Relaxed structures from a DFT study of Mo((CH3)3CN) adsorbed on Si-terminated Mo3Si(110)

They can include metastable forms and reference structures, such as a clean host or a free molecule. Learned potentials proposed many of the starting structures, and made any amorphous part.

A slab (C4H9Mo49NSi24), relaxed in rev-vdW-DF2 with the first 32 atoms held:
87
Lattice="11.9807 0 0 -3.9936 11.2955 0 0 0 25" pbc="T T F"
Si 5.99 0 6
Si 9.984 1.412 6
Si 1.997 2.824 6
Si 5.99 4.236 6
Si -1.997 5.648 6
Si 1.997 7.06 6
Si 5.99 8.472 6
Si -1.997 9.884 6
Mo 0.499 0.706 6.865
Mo 3.494 0.706 6.865
Mo -0.499 3.53 6.865
Mo 8.486 3.53 6.865
Mo 4.493 6.354 6.865
Mo 7.488 6.354 6.865
Mo 0.499 9.178 6.865
Mo 3.494 9.178 6.865
Mo 7.987 0.706 7.729
Mo 5.99 2.118 7.729
Mo 3.994 3.53 7.729
Mo 1.997 4.942 7.729
Mo 0 6.354 7.729
Mo -1.997 7.766 7.729
Mo 7.987 9.178 7.729
Mo 5.99 10.589 7.729
Mo 1.498 2.118 8.594
Mo 10.483 2.118 8.594
Mo 6.489 4.942 8.594
Mo 9.485 4.942 8.594
Mo 2.496 7.766 8.594
Mo 5.491 7.766 8.594
Mo -1.498 10.589 8.594
Mo 1.498 10.589 8.594
Si 11.974 0.009 9.417
Si 7.998 2.822 9.429
Si -0.004 4.219 9.437
Si 3.989 5.659 9.443
Si 7.986 7.061 9.439
Si 0.009 8.483 9.434
Si 3.977 9.872 9.447
Si 3.991 1.41 9.455
Mo 9.42 0.61 10.314
Mo 5.452 3.485 10.276
Mo 1.444 6.269 10.315
Mo -1.431 6.434 10.313
Mo 6.541 9.265 10.321
Mo 6.515 0.79 10.366
Mo 2.563 3.572 10.368
Mo -2.557 9.111 10.353
Mo 1.971 0.69 11.092
Mo 8 4.961 11.146
Mo -0.016 10.565 11.129
Mo -0.019 2.103 11.155
Mo 9.987 3.535 11.15
Mo 5.996 6.365 11.156
Mo 3.996 7.774 11.164
Mo 1.979 9.162 11.172
Mo 7.574 2.242 12.034
Mo 4.433 2.001 12.118
Mo 0.472 4.857 12.097
Mo 3.569 5.004 12.082
Mo 8.421 7.665 12.095
Mo -0.452 7.807 12.098
Mo 4.44 10.545 12.129
Mo 7.524 10.658 12.111
Si 9.934 1.35 12.695
Si 5.953 4.164 12.684
Si -1.936 5.705 12.687
Si 1.959 6.976 12.694
Si 6.029 8.544 12.697
Si 1.999 2.841 12.813
Si -2.061 9.759 12.784
Si 2.057 11.286 12.778
Mo 2.916 0.599 13.57
N 4.908 0.631 13.998
H 6.878 2.075 15.327
H 5.345 2.976 15.401
C 5.118 0.809 15.464
H 2.884 10.833 15.593
H 3.116 1.727 15.654
C 5.878 2.095 15.788
H 1.342 9.952 15.752
H -0.842 11.203 15.893
C 1.869 10.883 16.015
C 3.698 0.865 16.061
H 5.998 2.201 16.878
H 1.955 10.944 17.111
H 3.712 1.01 17.151

A slab (C4H9Mo49NSi24), relaxed in rev-vdW-DF2 with the first 32 atoms held:
87
Lattice="11.9807 0 0 -3.9936 11.2955 0 0 0 25" pbc="T T F"
Si 5.99 0 6
Si 9.984 1.412 6
Si 1.997 2.824 6
Si 5.99 4.236 6
Si -1.997 5.648 6
Si 1.997 7.06 6
Si 5.99 8.472 6
Si -1.997 9.884 6
Mo 0.499 0.706 6.865
Mo 3.494 0.706 6.865
Mo -0.499 3.53 6.865
Mo 8.486 3.53 6.865
Mo 4.493 6.354 6.865
Mo 7.488 6.354 6.865
Mo 0.499 9.178 6.865
Mo 3.494 9.178 6.865
Mo 7.987 0.706 7.729
Mo 5.99 2.118 7.729
Mo 3.994 3.53 7.729
Mo 1.997 4.942 7.729
Mo 0 6.354 7.729
Mo -1.997 7.766 7.729
Mo 7.987 9.178 7.729
Mo 5.99 10.589 7.729
Mo 1.498 2.118 8.594
Mo 10.483 2.118 8.594
Mo 6.489 4.942 8.594
Mo 9.485 4.942 8.594
Mo 2.496 7.766 8.594
Mo 5.491 7.766 8.594
Mo -1.498 10.589 8.594
Mo 1.498 10.589 8.594
Si 0.01 0.011 9.434
Si 3.977 1.4 9.447
Si 7.981 2.833 9.417
Si 4.005 5.646 9.428
Si 7.983 7.043 9.437
Si -0.005 8.483 9.443
Si 3.992 9.885 9.439
Si -0.003 4.234 9.455
Mo 6.541 0.794 10.321
Mo 5.426 3.434 10.314
Mo 1.458 6.309 10.276
Mo -2.55 9.093 10.315
Mo 6.557 9.258 10.313
Mo 9.424 0.639 10.353
Mo 2.522 3.614 10.365
Mo -1.431 6.396 10.368
Mo -0.016 2.094 11.129
Mo 9.958 3.513 11.092
Mo 4.006 7.785 11.146
Mo 1.979 0.69 11.172
Mo 7.968 4.926 11.156
Mo 5.994 6.359 11.15
Mo 2.002 9.189 11.156
Mo 0.002 10.598 11.164
Mo 3.581 5.066 12.033
Mo 4.44 2.074 12.129
Mo 7.524 2.186 12.112
Mo 0.439 4.825 12.117
Mo 8.459 7.68 12.098
Mo -0.424 7.827 12.082
Mo 4.427 10.488 12.095
Mo 7.535 10.631 12.098
Si 6.029 0.072 12.696
Si 5.94 4.174 12.695
Si 1.96 6.988 12.684
Si 6.051 8.529 12.687
Si -2.034 9.8 12.694
Si 9.919 1.286 12.783
Si 2.057 2.815 12.778
Si -1.993 5.662 12.814
Mo -1.076 3.419 13.569
N 0.916 3.462 13.997
H 2.825 4.983 15.335
H 1.254 5.814 15.405
C 1.122 3.64 15.463
H 2.937 2.447 15.582
H 1.435 1.498 15.744
H -0.911 4.482 15.681
C 1.825 4.957 15.792
H -0.809 2.659 15.874
C 1.922 2.45 16.008
C -0.297 3.631 16.064
H 1.936 5.067 16.883
H 2.01 2.512 17.103
H -0.286 3.752 17.158

A slab (C4H9Mo49NSi24), relaxed in rev-vdW-DF2 with the first 32 atoms held:
87
Lattice="11.9807 0 0 -3.9936 11.2955 0 0 0 25" pbc="T T F"
Si 5.99 0 6
Si 9.984 1.412 6
Si 1.997 2.824 6
Si 5.99 4.236 6
Si -1.997 5.648 6
Si 1.997 7.06 6
Si 5.99 8.472 6
Si -1.997 9.884 6
Mo 0.499 0.706 6.865
Mo 3.494 0.706 6.865
Mo -0.499 3.53 6.865
Mo 8.486 3.53 6.865
Mo 4.493 6.354 6.865
Mo 7.488 6.354 6.865
Mo 0.499 9.178 6.865
Mo 3.494 9.178 6.865
Mo 7.987 0.706 7.729
Mo 5.99 2.118 7.729
Mo 3.994 3.53 7.729
Mo 1.997 4.942 7.729
Mo 0 6.354 7.729
Mo -1.997 7.766 7.729
Mo 7.987 9.178 7.729
Mo 5.99 10.589 7.729
Mo 1.498 2.118 8.594
Mo 10.483 2.118 8.594
Mo 6.489 4.942 8.594
Mo 9.485 4.942 8.594
Mo 2.496 7.766 8.594
Mo 5.491 7.766 8.594
Mo -1.498 10.589 8.594
Mo 1.498 10.589 8.594
Si 11.975 0.01 9.429
Si 3.995 1.411 9.439
Si 7.998 2.821 9.417
Si -0.014 4.226 9.437
Si 4.001 5.66 9.434
Si 0.012 8.471 9.442
Si 3.988 9.864 9.447
Si 7.986 7.057 9.455
Mo 9.416 0.613 10.314
Mo 6.555 0.784 10.321
Mo 2.549 3.62 10.313
Mo 1.435 6.275 10.315
Mo -2.525 9.126 10.276
Mo 5.448 3.45 10.353
Mo -1.48 6.431 10.368
Mo 6.561 9.23 10.365
Mo 2.01 0.724 11.146
Mo 7.98 4.912 11.092
Mo 5.973 6.33 11.128
Mo 0.004 2.123 11.15
Mo 9.976 3.507 11.155
Mo 3.984 7.744 11.172
Mo 2.004 9.183 11.164
Mo 0.009 10.598 11.156
Mo 7.576 10.712 12.034
Mo 4.419 2.022 12.095
Mo 7.54 2.175 12.112
Mo 0.428 4.888 12.098
Mo 3.518 5 12.098
Mo 8.396 7.67 12.118
Mo -0.465 7.857 12.082
Mo 4.469 10.525 12.129
Si 6.045 0.061 12.696
Si 9.942 1.344 12.695
Si 2.031 2.9 12.687
Si 1.931 6.997 12.694
Si -2.052 9.825 12.685
Si 5.893 4.133 12.784
Si -1.982 5.656 12.813
Si 5.962 8.525 12.777
Mo 7.579 5.771 13.569
N 6.946 7.661 13.997
H 7.667 9.99 15.329
H -2.966 8.831 15.41
C 7.038 7.916 15.463
H 5.265 9.172 15.583
H 8.557 6.324 15.671
H 4.929 7.427 15.738
C 8.007 9.051 15.792
H 6.822 5.762 15.88
C 5.638 8.226 16.007
C 7.546 6.59 16.063
H 8.064 9.2 16.882
H 5.662 8.326 17.102
H 7.661 6.646 17.156

A slab (C4H9Mo49NSi24), relaxed in rev-vdW-DF2 with the first 32 atoms held:
87
Lattice="11.9807 0 0 -3.9936 11.2955 0 0 0 25" pbc="T T F"
Si 5.99 0 6
Si 9.984 1.412 6
Si 1.997 2.824 6
Si 5.99 4.236 6
Si -1.997 5.648 6
Si 1.997 7.06 6
Si 5.99 8.472 6
Si -1.997 9.884 6
Mo 0.499 0.706 6.865
Mo 3.494 0.706 6.865
Mo -0.499 3.53 6.865
Mo 8.486 3.53 6.865
Mo 4.493 6.354 6.865
Mo 7.488 6.354 6.865
Mo 0.499 9.178 6.865
Mo 3.494 9.178 6.865
Mo 7.987 0.706 7.729
Mo 5.99 2.118 7.729
Mo 3.994 3.53 7.729
Mo 1.997 4.942 7.729
Mo 0 6.354 7.729
Mo -1.997 7.766 7.729
Mo 7.987 9.178 7.729
Mo 5.99 10.589 7.729
Mo 1.498 2.118 8.594
Mo 10.483 2.118 8.594
Mo 6.489 4.942 8.594
Mo 9.485 4.942 8.594
Mo 2.496 7.766 8.594
Mo 5.491 7.766 8.594
Mo -1.498 10.589 8.594
Mo 1.498 10.589 8.594
Si 3.988 1.387 9.44
Si 7.977 2.833 9.443
Si 0.001 4.238 9.447
Si 4 5.647 9.425
Si 7.967 7.049 9.44
Si -0.008 8.477 9.421
Si 3.982 9.866 9.434
Si -3.98 11.291 9.442
Mo 9.462 0.673 10.263
Mo 5.429 3.435 10.316
Mo 2.568 3.599 10.32
Mo -1.455 6.446 10.323
Mo -2.57 9.084 10.318
Mo 6.555 0.746 10.376
Mo 1.439 6.273 10.358
Mo 6.504 9.26 10.364
Mo 3.972 7.718 11.106
Mo 1.954 9.148 11.085
Mo 1.992 0.703 11.165
Mo 0.014 2.13 11.16
Mo 9.992 3.547 11.158
Mo 7.988 4.941 11.162
Mo 5.981 6.332 11.158
Mo -0.019 10.569 11.16
Mo 4.45 10.549 12.036
Mo 4.482 2.004 12.111
Mo 7.556 2.183 12.077
Mo 0.453 4.874 12.103
Mo 3.548 4.986 12.098
Mo 8.39 7.714 12.118
Mo -0.465 7.834 12.109
Mo 7.517 10.671 12.088
Si 9.945 1.363 12.686
Si 2.066 2.876 12.692
Si 5.947 4.15 12.692
Si -1.965 5.729 12.695
Si -2.069 9.813 12.692
Si 1.972 7.014 12.783
Si 5.913 8.509 12.761
Si 2.052 11.226 12.813
Mo 3.344 8.97 13.697
N 3.918 8.921 15.366
H 6.215 7.587 15.749
H 6.276 10.125 15.788
H 4.871 6.711 16.528
C 5.519 7.596 16.601
C 4.674 8.882 16.589
C 5.581 10.124 16.64
H 4.977 11.042 16.593
H 6.103 7.534 17.532
H 6.165 10.13 17.573
H 3.023 8.007 17.713
H 3.057 9.791 17.733
C 3.68 8.887 17.764
H 4.227 8.866 18.718

A slab (C4H9Mo49NSi24), relaxed in rev-vdW-DF2 with the first 32 atoms held:
87
Lattice="11.9807 0 0 -3.9936 11.2955 0 0 0 25" pbc="T T F"
Si 5.99 0 6
Si 9.984 1.412 6
Si 1.997 2.824 6
Si 5.99 4.236 6
Si -1.997 5.648 6
Si 1.997 7.06 6
Si 5.99 8.472 6
Si -1.997 9.884 6
Mo 0.499 0.706 6.865
Mo 3.494 0.706 6.865
Mo -0.499 3.53 6.865
Mo 8.486 3.53 6.865
Mo 4.493 6.354 6.865
Mo 7.488 6.354 6.865
Mo 0.499 9.178 6.865
Mo 3.494 9.178 6.865
Mo 7.987 0.706 7.729
Mo 5.99 2.118 7.729
Mo 3.994 3.53 7.729
Mo 1.997 4.942 7.729
Mo 0 6.354 7.729
Mo -1.997 7.766 7.729
Mo 7.987 9.178 7.729
Mo 5.99 10.589 7.729
Mo 1.498 2.118 8.594
Mo 10.483 2.118 8.594
Mo 6.489 4.942 8.594
Mo 9.485 4.942 8.594
Mo 2.496 7.766 8.594
Mo 5.491 7.766 8.594
Mo -1.498 10.589 8.594
Mo 1.498 10.589 8.594
Si 0.005 0.019 9.447
Si 3.982 1.412 9.442
Si -0.008 4.223 9.434
Si 4.008 5.657 9.437
Si 7.977 7.063 9.417
Si -0.002 8.472 9.439
Si 3.999 9.873 9.429
Si 7.988 2.827 9.455
Mo 6.519 0.758 10.276
Mo 2.558 3.609 10.315
Mo 1.444 6.264 10.313
Mo -2.562 9.1 10.321
Mo 6.558 9.271 10.314
Mo 9.414 0.654 10.365
Mo 5.473 3.453 10.368
Mo -1.455 6.433 10.353
Mo 10.001 3.553 11.129
Mo 7.994 4.972 11.092
Mo 3.99 7.761 11.15
Mo 1.983 9.159 11.146
Mo 1.989 0.701 11.164
Mo 0.009 2.14 11.172
Mo 5.999 6.377 11.155
Mo -0.009 10.581 11.156
Mo 4.405 10.467 12.034
Mo 4.459 2.027 12.082
Mo 7.578 2.214 12.117
Mo 0.475 4.884 12.098
Mo 3.565 4.996 12.097
Mo 8.434 7.709 12.111
Mo -0.426 7.861 12.095
Mo 7.512 10.654 12.129
Si 6.046 0.059 12.684
Si 2.063 2.887 12.694
Si 1.963 6.984 12.687
Si 6.032 8.539 12.695
Si -2.052 9.823 12.697
Si 10.012 1.358 12.778
Si 5.976 4.228 12.813
Si -1.9 5.75 12.784
Mo 8.395 4.112 13.569
N 9.026 2.222 13.997
H 4.298 11.189 15.332
H 6.948 1.058 15.401
C 8.928 1.967 15.463
H 10.696 0.705 15.589
H 11.037 2.449 15.749
H 7.413 3.563 15.665
C 7.953 0.836 15.79
H 9.148 4.121 15.881
C 10.325 1.651 16.012
C 8.422 3.294 16.061
H 7.889 0.691 16.88
H 10.296 1.549 17.108
H 8.301 3.238 17.153
